Relaxed structures: Fm-3m KCl(100) on P21/c TaON(100)

5 cells of KCl(100) on 4 of TaON(100), with [031] along [010]; the film is strained by +4.9% and +2.0% in the plane and −0.7% along its normal. The learned potential PET-MAD placed the film on the substrate, for up to three pairs of terminations. DFT then relaxed up to 6 Å on each side of the interface, with the rest of the substrate held and the rest of the film rigid, and the same atoms of each slab alone.

The interface (30 Cl, 30 K, 64 N, 64 O and 64 Ta atoms), relaxed in r2SCAN+rVV10:
252
Lattice="10.0627 0 0 0 10.3478 0 0 0 50.4" pbc="T T F"
O 1.169 0.209 6.766
O 6.2 0.209 6.766
O 1.349 2.797 6.765
O 6.38 2.797 6.765
O 1.169 5.383 6.766
O 6.2 5.383 6.766
O 1.349 7.971 6.765
O 6.38 7.971 6.765
Ta 2.158 1.402 7.907
Ta 7.189 1.402 7.907
Ta 0.357 3.987 7.911
Ta 5.389 3.987 7.911
Ta 2.158 6.575 7.907
Ta 7.189 6.575 7.907
Ta 0.357 9.161 7.911
Ta 5.389 9.161 7.911
N 3.767 0.172 8.498
N 8.798 0.172 8.498
N 3.779 2.757 8.501
N 8.811 2.757 8.501
N 3.767 5.346 8.498
N 8.798 5.346 8.498
N 3.779 7.931 8.501
N 8.811 7.931 8.501
N 1.295 0.059 9.252
N 6.326 0.059 9.252
N 1.22 2.645 9.253
N 6.251 2.645 9.253
N 1.295 5.233 9.252
N 6.326 5.233 9.252
N 1.22 7.819 9.253
N 6.251 7.819 9.253
Ta 4.754 1.399 9.867
Ta 9.785 1.399 9.867
Ta 2.793 3.986 9.865
Ta 7.824 3.986 9.865
Ta 4.754 6.573 9.867
Ta 9.785 6.573 9.867
Ta 2.793 9.16 9.865
Ta 7.824 9.16 9.865
O 3.395 2.288 10.993
O 8.427 2.288 10.993
O 4.152 4.875 10.992
O 9.183 4.875 10.992
O 3.395 7.462 10.993
O 8.427 7.462 10.993
O 4.152 10.049 10.992
O 9.183 10.049 10.992
O 0.857 1.373 11.646
O 5.889 1.373 11.646
O 1.659 3.96 11.645
O 6.691 3.96 11.645
O 0.857 6.547 11.646
O 5.889 6.547 11.646
O 1.659 9.134 11.645
O 6.691 9.134 11.645
Ta 2.291 2.242 12.75
Ta 7.322 2.242 12.75
Ta 0.225 4.829 12.75
Ta 5.256 4.829 12.75
Ta 2.291 7.416 12.75
Ta 7.322 7.416 12.75
Ta 0.225 10.003 12.75
Ta 5.256 10.003 12.75
N 3.742 0.995 13.481
N 8.773 0.995 13.481
N 3.805 3.582 13.481
N 8.837 3.582 13.481
N 3.742 6.169 13.481
N 8.773 6.169 13.481
N 3.805 8.756 13.481
N 8.837 8.756 13.481
N 1.29 0.886 14.04
N 6.321 0.886 14.04
N 1.226 3.473 14.04
N 6.257 3.473 14.04
N 1.29 6.06 14.04
N 6.321 6.06 14.04
N 1.226 8.647 14.04
N 6.257 8.647 14.04
Ta 4.807 2.226 14.771
Ta 9.838 2.226 14.771
Ta 2.74 4.813 14.771
Ta 7.772 4.813 14.771
Ta 4.807 7.4 14.771
Ta 9.838 7.4 14.771
Ta 2.74 9.987 14.771
Ta 7.772 9.987 14.771
O 4.168 0.496 15.896
O 9.199 0.496 15.896
O 3.379 3.083 15.896
O 8.411 3.083 15.896
O 4.168 5.67 15.896
O 9.199 5.67 15.896
O 3.379 8.257 15.896
O 8.411 8.257 15.896
O 0.864 2.208 16.514
O 5.895 2.208 16.514
O 1.652 4.795 16.514
O 6.683 4.795 16.514
O 0.864 7.382 16.514
O 5.895 7.382 16.514
O 1.652 9.969 16.514
O 6.683 9.969 16.514
Ta 0.225 0.478 17.638
Ta 5.256 0.478 17.638
Ta 2.291 3.065 17.638
Ta 7.322 3.065 17.638
Ta 0.225 5.652 17.638
Ta 5.256 5.652 17.638
Ta 2.291 8.239 17.638
Ta 7.322 8.239 17.638
N 3.742 1.818 18.369
N 8.773 1.818 18.369
N 3.805 4.405 18.369
N 8.837 4.405 18.369
N 3.742 6.992 18.369
N 8.773 6.992 18.369
N 3.805 9.579 18.369
N 8.837 9.579 18.369
N 1.29 1.709 18.928
N 6.321 1.709 18.928
N 1.226 4.296 18.928
N 6.257 4.296 18.928
N 1.29 6.883 18.928
N 6.321 6.883 18.928
N 1.226 9.47 18.928
N 6.257 9.47 18.928
Ta 2.74 0.463 19.659
Ta 7.772 0.463 19.659
Ta 4.807 3.049 19.659
Ta 9.838 3.049 19.659
Ta 2.74 5.636 19.659
Ta 7.772 5.636 19.659
Ta 4.807 8.223 19.659
Ta 9.838 8.223 19.659
O 4.185 1.313 20.76
O 9.206 1.325 20.773
O 3.364 3.905 20.775
O 8.402 3.914 20.777
O 4.18 6.486 20.77
O 9.196 6.503 20.786
O 3.37 9.073 20.765
O 8.415 9.087 20.779
O 1.633 0.432 21.399
O 6.693 0.442 21.407
O 0.865 3.026 21.418
O 5.903 3.025 21.412
O 1.631 5.606 21.432
O 6.675 5.607 21.413
O 0.87 8.187 21.414
O 5.923 8.193 21.417
Ta 0.259 1.3 22.537
Ta 5.288 1.298 22.505
Ta 2.223 3.894 22.545
Ta 7.278 3.902 22.535
Ta 5.298 6.477 22.527
Ta 2.242 9.055 22.527
Ta 7.328 9.062 22.536
Ta 0.267 6.491 22.566
N 3.798 0.05 23.117
N 3.716 2.626 23.136
N 3.757 7.808 23.138
N 8.864 0.066 23.195
N 8.755 2.66 23.164
N 3.785 5.232 23.159
N 8.836 5.239 23.188
N 8.814 7.848 23.208
N 6.266 10.312 23.84
N 1.251 2.544 23.912
N 6.272 2.548 23.896
N 6.251 5.137 23.893
N 1.318 7.716 23.899
N 6.333 7.724 23.892
N 1.252 10.309 23.86
N 1.225 5.128 23.951
Ta 4.714 9.099 24.436
Ta 2.853 1.308 24.47
Ta 7.842 1.326 24.473
Ta 4.657 3.911 24.467
Ta 9.683 3.903 24.536
Ta 2.899 6.527 24.52
Ta 7.903 6.529 24.51
Ta 9.751 9.132 24.642
O 8.901 2.39 25.646
O 3.741 2.534 25.631
O 3.945 7.691 25.62
O 8.435 10.143 25.616
O 3.805 10.293 25.615
O 8.563 4.997 25.661
O 3.739 5.086 25.655
O 9.034 7.537 25.655
Cl 1.05 9.483 26.789
K 8.757 0.832 28.042
Cl 5.882 1.866 27.968
K 3.08 3.472 28.042
K 7.108 4.657 28.04
K 0.007 6.806 28.05
K 4.306 9.063 28.048
Cl 7.071 7.737 28.095
Cl 0.045 3.697 28.229
Cl 2.936 6.425 28.426
K 5.663 1.804 31.135
Cl 6.633 4.861 31.14
K 7.464 8.015 31.149
Cl 8.669 0.75 31.158
Cl 2.668 2.791 31.158
K 9.73 3.889 31.224
K 3.559 6.011 31.245
Cl 0.396 7.073 31.219
Cl 4.506 9.154 31.2
K 1.542 10.071 31.253
K 8.602 0.787 34.285
Cl 5.583 1.822 34.285
K 2.565 2.857 34.285
Cl 9.609 3.891 34.285
K 6.59 4.926 34.285
Cl 3.571 5.961 34.285
K 0.552 6.996 34.285
Cl 7.596 8.03 34.285
K 4.577 9.065 34.285
Cl 1.558 10.1 34.285
Cl 8.602 0.787 37.382
K 5.583 1.822 37.382
Cl 2.565 2.857 37.382
K 9.609 3.891 37.382
Cl 6.59 4.926 37.382
K 3.571 5.961 37.382
Cl 0.552 6.996 37.382
K 7.596 8.03 37.382
Cl 4.577 9.065 37.382
K 1.558 10.1 37.382
K 8.615 0.794 40.487
Cl 5.578 1.817 40.484
K 2.577 2.864 40.487
Cl 9.603 3.886 40.484
K 6.602 4.934 40.487
Cl 3.565 5.956 40.484
K 0.565 7.003 40.487
Cl 7.59 8.025 40.484
K 4.59 9.073 40.487
Cl 1.553 10.095 40.484
Cl 8.603 0.782 43.585
K 5.585 1.82 43.56
Cl 2.565 2.851 43.585
K 9.611 3.889 43.56
Cl 6.59 4.921 43.585
K 3.573 5.959 43.56
Cl 0.552 6.99 43.585
K 7.598 8.029 43.56
Cl 4.577 9.06 43.585
K 1.56 10.098 43.56

The strained slab of Fm-3m KCl(100) alone (30 Cl and 30 K atoms), relaxed in r2SCAN+rVV10:
60
Lattice="10.0627 0 0 0 10.3478 0 0 0 28.8" pbc="T T F"
Cl 9.604 3.913 6.649
K 8.603 0.802 6.68
Cl 5.576 1.828 6.65
K 2.569 2.876 6.683
K 6.589 4.953 6.682
Cl 3.573 5.983 6.654
K 0.541 7.008 6.68
Cl 7.59 8.045 6.65
K 4.569 9.086 6.682
Cl 1.549 10.121 6.66
Cl 8.6 0.809 9.748
K 5.582 1.842 9.744
Cl 2.561 2.879 9.749
K 9.606 3.911 9.744
Cl 6.586 4.945 9.747
K 3.572 5.983 9.743
Cl 0.547 7.017 9.748
K 7.596 8.055 9.743
K 1.56 10.123 9.748
Cl 4.573 9.088 9.752
K 8.597 0.811 12.852
Cl 5.578 1.846 12.852
K 2.559 2.881 12.852
Cl 9.603 3.916 12.852
K 6.584 4.951 12.852
Cl 3.565 5.985 12.852
K 0.547 7.02 12.852
Cl 7.59 8.055 12.852
K 4.572 9.09 12.852
Cl 1.553 10.124 12.852
Cl 8.597 0.811 15.949
K 5.578 1.846 15.949
Cl 2.559 2.881 15.949
K 9.603 3.916 15.949
Cl 6.584 4.951 15.949
K 3.565 5.985 15.949
Cl 0.547 7.02 15.949
K 7.59 8.055 15.949
Cl 4.572 9.09 15.949
K 1.553 10.124 15.949
K 8.609 0.819 19.053
Cl 5.572 1.841 19.051
K 2.571 2.889 19.053
Cl 9.597 3.911 19.051
K 6.597 4.958 19.053
Cl 3.559 5.981 19.051
K 0.559 7.028 19.053
Cl 7.585 8.05 19.051
K 4.584 9.097 19.053
Cl 1.547 10.12 19.051
K 5.58 1.844 22.127
K 9.605 3.914 22.127
K 3.567 5.984 22.127
K 7.592 8.053 22.127
K 1.555 10.123 22.127
Cl 8.597 0.806 22.151
Cl 2.559 2.876 22.151
Cl 6.584 4.945 22.151
Cl 0.547 7.015 22.151
Cl 4.572 9.085 22.151
